Relaxed structures: P-4m2 HgCdTe2(100) [zincblende (110)] on P-31m CdAs2O6(10-10)

3 cells of HgCdTe2(100) on 4 of CdAs2O6(10-10), with [001] along [1-21-3]; the film is strained by +4.9% and −0.6% in the plane and −2.4% along its normal. The learned potential PET-MAD placed the film on the substrate, for up to three pairs of terminations. DFT then relaxed up to 6 Å on each side of the interface, with the rest of the substrate held and the rest of the film rigid, and the same atoms of each slab alone.

The strained slab of P-4m2 HgCdTe2(100) [zincblende (110)] alone (15 Cd, 15 Hg and 30 Te atoms), relaxed in r2SCAN+rVV10:
60
Lattice="4.8442 4.8772 0 -9.6884 9.7544 0 0 0 34.56" pbc="T T F"
Te 2.221 2.512 6.977
Te -1.01 5.76 6.978
Te -4.24 9.012 6.977
Cd 1.567 5.092 7.793
Cd -1.663 8.343 7.791
Cd -4.892 11.595 7.792
Hg 1.124 1.402 9.302
Hg -2.107 4.652 9.303
Hg -5.337 7.906 9.304
Te -1.718 1.804 9.458
Te -4.951 5.058 9.458
Te -8.179 8.307 9.458
Te 2.279 2.587 11.665
Cd 1.862 5.41 11.664
Te -0.95 5.839 11.665
Cd -1.367 8.661 11.664
Te -4.18 9.09 11.665
Cd -4.597 11.913 11.664
Hg 1.037 1.362 13.914
Hg -2.193 4.614 13.914
Te 3.062 6.659 13.914
Hg -5.422 7.865 13.914
Te -0.167 9.911 13.914
Te -3.397 13.162 13.914
Te 2.279 2.587 16.164
Cd 1.862 5.41 16.163
Te -0.95 5.839 16.164
Cd -1.367 8.661 16.163
Te -4.18 9.09 16.164
Cd -4.597 11.913 16.163
Hg 1.037 1.362 18.414
Hg -2.193 4.614 18.414
Te 3.062 6.659 18.413
Hg -5.422 7.865 18.414
Te -0.167 9.911 18.413
Te -3.397 13.162 18.413
Te 2.279 2.587 20.664
Cd 1.862 5.41 20.663
Te -0.95 5.839 20.664
Cd -1.367 8.661 20.663
Te -4.18 9.09 20.664
Cd -4.597 11.913 20.663
Hg 1.037 1.362 22.913
Hg -2.193 4.614 22.913
Te 3.062 6.659 22.913
Hg -5.422 7.865 22.913
Te -0.167 9.911 22.913
Te -3.397 13.162 22.913
Te 2.309 2.638 25.15
Te -0.921 5.89 25.15
Te -4.15 9.141 25.15
Cd 1.899 5.465 25.235
Cd -1.33 8.717 25.235
Cd -4.56 11.969 25.235
Hg 0.735 1.042 26.791
Hg -2.495 4.294 26.791
Hg -5.724 7.545 26.791
Te 3.004 6.593 27.583
Te -0.225 9.845 27.583
Te -3.455 13.096 27.583

The interface (40 As, 35 Cd, 15 Hg, 120 O and 30 Te atoms), relaxed in r2SCAN+rVV10:
240
Lattice="4.8442 4.8772 0 -9.6884 9.7544 0 0 0 57.6" pbc="T T F"
O -1.245 1.444 6.991
O 1.259 3.412 6.973
O -6.089 6.321 6.991
O -1.245 6.321 6.991
O -3.585 8.289 6.973
O 1.259 8.289 6.973
O -6.089 11.199 6.991
O -3.585 13.166 6.973
As -2.419 7.308 7.593
As 2.425 7.308 7.593
As -7.263 12.185 7.593
As -2.419 12.185 7.593
Cd -0.002 4.877 8.594
Cd 4.842 4.877 8.594
Cd -4.846 9.754 8.594
Cd -0.002 9.754 8.594
O -1.722 3.436 8.917
O 3.122 3.436 8.917
O -3.124 6.314 8.919
O 1.72 6.314 8.919
O -6.566 8.313 8.917
O -1.722 8.313 8.917
O -7.968 11.191 8.919
O -3.124 11.191 8.919
As 2.422 2.437 10.326
As -2.422 7.314 10.326
As 2.422 7.314 10.326
As -2.422 12.191 10.326
O -0.917 1.403 10.439
O 0.917 3.471 10.438
O -5.762 6.28 10.439
O -0.917 6.28 10.439
O -3.927 8.349 10.438
O 0.917 8.349 10.438
O -5.762 11.157 10.439
O -3.927 13.226 10.438
O -1.513 3.456 11.523
O 3.331 3.456 11.523
O -3.331 6.298 11.525
O 1.514 6.298 11.525
O -6.357 8.333 11.523
O -1.513 8.333 11.523
O -8.175 11.175 11.525
O -3.33 11.175 11.525
As 0 2.437 11.663
As -4.844 7.315 11.663
As 0 7.315 11.663
As -4.844 12.192 11.663
O -0.602 1.415 13.065
O 0.602 3.462 13.065
Cd -2.422 4.877 13.065
Cd 2.422 4.877 13.065
O -5.447 6.293 13.065
O -0.602 6.293 13.065
O -4.242 8.339 13.065
O 0.602 8.339 13.065
Cd -7.266 9.754 13.065
Cd -2.422 9.754 13.065
O -5.447 11.17 13.065
O -4.242 13.216 13.065
As 0 2.439 14.463
As -4.844 7.316 14.463
As 0 7.316 14.463
As -4.844 12.193 14.463
O -1.512 3.462 14.641
O 3.332 3.462 14.641
O -3.332 6.293 14.641
O 1.512 6.293 14.641
O -6.356 8.339 14.641
O -1.512 8.339 14.641
O -8.176 11.17 14.641
O -3.332 11.17 14.641
O -0.91 1.415 15.684
O 0.91 3.462 15.684
O -5.754 6.293 15.684
O -0.91 6.293 15.684
O -3.934 8.339 15.684
O 0.91 8.339 15.684
O -5.754 11.17 15.684
O -3.934 13.216 15.684
As -2.422 2.439 15.862
As 2.422 2.439 15.862
As -7.266 7.316 15.862
As -2.422 7.316 15.862
Cd 0 0 17.26
O -1.82 3.462 17.26
O 3.024 3.462 17.26
Cd -4.844 4.877 17.26
Cd 0 4.877 17.26
O -3.025 6.293 17.26
O 1.82 6.293 17.26
O -6.664 8.339 17.26
O -1.82 8.339 17.26
Cd -4.844 9.754 17.26
O -7.869 11.17 17.26
O -3.025 11.17 17.26
As -2.422 2.439 18.659
As 2.422 2.439 18.659
As -7.266 7.316 18.659
As -2.422 7.316 18.659
O -0.91 1.415 18.836
O 0.91 3.462 18.836
O -5.754 6.293 18.836
O -0.91 6.293 18.836
O -3.934 8.339 18.836
O 0.91 8.339 18.836
O -5.754 11.17 18.836
O -3.934 13.216 18.836
O -1.512 3.462 19.879
O 3.332 3.462 19.879
O -3.332 6.293 19.879
O 1.512 6.293 19.879
O -6.356 8.339 19.879
O -1.512 8.339 19.879
O -8.176 11.17 19.879
O -3.332 11.17 19.879
As 0 2.439 20.057
As -4.844 7.316 20.057
As 0 7.316 20.057
As -4.844 12.193 20.057
O -0.602 1.415 21.455
O 0.602 3.462 21.455
Cd -2.422 4.877 21.455
Cd 2.422 4.877 21.455
O -5.447 6.293 21.455
O -0.602 6.293 21.455
O -4.242 8.339 21.455
O 0.602 8.339 21.455
Cd -7.266 9.754 21.455
Cd -2.422 9.754 21.455
O -5.447 11.17 21.455
O -4.242 13.216 21.455
As -4.826 7.311 22.848
As 0.012 2.454 22.851
As 0 7.318 22.85
As -4.858 12.18 22.86
O -1.502 3.458 22.997
O -3.315 6.311 23.011
O 1.517 6.297 23.043
O -6.343 8.312 22.993
O -1.502 8.345 23.038
O -8.182 11.192 22.989
O -3.329 11.157 23.036
O 3.338 3.5 23.063
O -3.919 13.23 24.026
O -0.925 1.433 24.103
O 0.902 3.473 24.104
O -5.75 6.293 24.102
O -0.893 6.304 24.077
O -3.904 8.368 24.051
O 0.926 8.356 24.057
O -5.768 11.167 24.062
As 2.408 2.429 24.234
As -2.415 2.467 24.215
As -7.263 7.318 24.213
As -2.413 7.317 24.262
O -1.752 3.569 25.551
Cd 4.747 4.83 25.576
Cd -4.767 4.917 25.649
O -3.012 6.316 25.6
O -6.648 8.395 25.571
O -7.982 11.099 25.551
O 3.019 3.346 25.732
O 1.804 6.415 25.73
O -1.738 8.376 25.678
O -3.113 11.272 25.674
Cd -0.109 5.115 25.849
Cd -4.632 9.524 25.847
As -7.56 7.653 26.915
As -7.077 11.771 26.944
As -2.537 2.798 26.964
As -2.373 7.388 27.1
O -5.807 10.745 27.17
O 0.988 8.611 27.335
O -3.975 13.546 27.26
O -3.91 7.999 27.375
O -1.253 6.173 27.484
O -1.407 2.258 27.987
O -6.603 6.992 28.047
O 1.65 2.567 28.116
Te 1.207 5.207 29.516
Te -1.601 8.736 29.575
Te -5.16 11.859 29.908
Hg 0.991 7.778 30.317
Hg 3.782 4.724 30.357
Hg -2.55 11.355 30.364
Cd -2.9 7.51 31.778
Cd 0.176 4.178 31.937
Te 0.565 1.375 32.016
Te -2.613 4.662 32.021
Cd -6.353 10.587 32.048
Te -5.714 7.836 32.069
Hg 4.217 4.953 34.236
Te 1.399 5.373 34.235
Hg 0.988 8.205 34.236
Te -1.831 8.624 34.235
Hg -2.242 11.456 34.236
Te -5.06 11.876 34.235
Te 0.615 1.301 36.486
Cd 0.199 4.123 36.485
Te -2.614 4.552 36.486
Cd -3.031 7.375 36.485
Te -5.843 7.804 36.486
Cd -6.26 10.626 36.485
Hg 4.217 4.953 38.735
Te 1.399 5.373 38.735
Hg 0.988 8.205 38.735
Te -1.831 8.624 38.735
Hg -2.242 11.456 38.735
Te -5.06 11.876 38.735
Te 0.615 1.301 40.985
Cd 0.199 4.123 40.984
Te -2.614 4.552 40.985
Cd -3.031 7.375 40.984
Te -5.843 7.804 40.985
Cd -6.26 10.626 40.984
Hg 4.217 4.953 43.235
Te 1.399 5.373 43.234
Hg 0.988 8.205 43.235
Te -1.831 8.624 43.234
Hg -2.242 11.456 43.235
Te -5.06 11.876 43.234
Te 0.615 1.301 45.485
Cd 0.199 4.123 45.484
Te -2.614 4.552 45.485
Cd -3.031 7.375 45.484
Te -5.843 7.804 45.485
Cd -6.26 10.626 45.484
Te 1.459 5.397 47.692
Te -1.77 8.648 47.692
Te -5 11.9 47.692
Hg 4.302 4.997 47.848
Hg 1.072 8.248 47.848
Hg -2.157 11.499 47.848
Cd -0.096 3.808 49.36
Cd -3.326 7.059 49.36
Cd -6.555 10.31 49.36
Te 0.557 1.226 50.174
Te -2.672 4.478 50.174
Te -5.902 7.729 50.174

The strained slab of P-4m2 HgCdTe2(100) [zincblende (110)] alone (15 Cd, 15 Hg and 30 Te atoms), relaxed in r2SCAN+rVV10:
60
Lattice="4.8442 4.8772 0 -9.6884 9.7544 0 0 0 34.56" pbc="T T F"
Te 1.344 5.475 6.99
Te -1.885 8.726 6.99
Te -5.114 11.977 6.99
Hg 3.898 4.78 7.801
Hg 0.669 8.031 7.802
Hg -2.56 11.283 7.801
Cd 0.226 4.339 9.31
Cd -3.003 7.591 9.309
Cd -6.233 10.843 9.309
Te 0.639 1.516 9.425
Te -2.59 4.768 9.425
Te -5.82 8.019 9.425
Hg 4.21 5.114 11.643
Te 1.391 5.534 11.642
Hg 0.98 8.365 11.643
Te -1.838 8.785 11.642
Hg -2.249 11.617 11.643
Te -5.068 12.037 11.642
Te 0.608 1.462 13.893
Cd 0.191 4.284 13.892
Te -2.622 4.713 13.893
Cd -3.038 7.536 13.892
Te -5.851 7.965 13.893
Cd -6.268 10.787 13.892
Hg 4.21 5.114 16.142
Te 1.391 5.534 16.142
Hg 0.98 8.365 16.142
Te -1.838 8.785 16.142
Hg -2.249 11.617 16.142
Te -5.068 12.037 16.142
Te 0.608 1.462 18.392
Cd 0.191 4.284 18.391
Te -2.622 4.713 18.392
Cd -3.038 7.536 18.391
Te -5.851 7.965 18.392
Cd -6.268 10.787 18.391
Hg 4.21 5.114 20.642
Te 1.391 5.534 20.641
Hg 0.98 8.365 20.642
Te -1.838 8.785 20.641
Hg -2.249 11.617 20.642
Te -5.068 12.037 20.641
Te 0.608 1.462 22.892
Cd 0.191 4.284 22.891
Te -2.622 4.713 22.892
Cd -3.038 7.536 22.891
Te -5.851 7.965 22.892
Cd -6.268 10.787 22.891
Te 1.452 5.558 25.099
Te -1.778 8.809 25.099
Te -5.007 12.061 25.099
Hg 4.295 5.157 25.255
Hg 1.065 8.409 25.255
Hg -2.164 11.66 25.255
Cd -0.104 3.968 26.767
Cd -3.333 7.22 26.767
Cd -6.563 10.471 26.767
Te 0.55 1.387 27.581
Te -2.68 4.639 27.581
Te -5.909 7.89 27.581
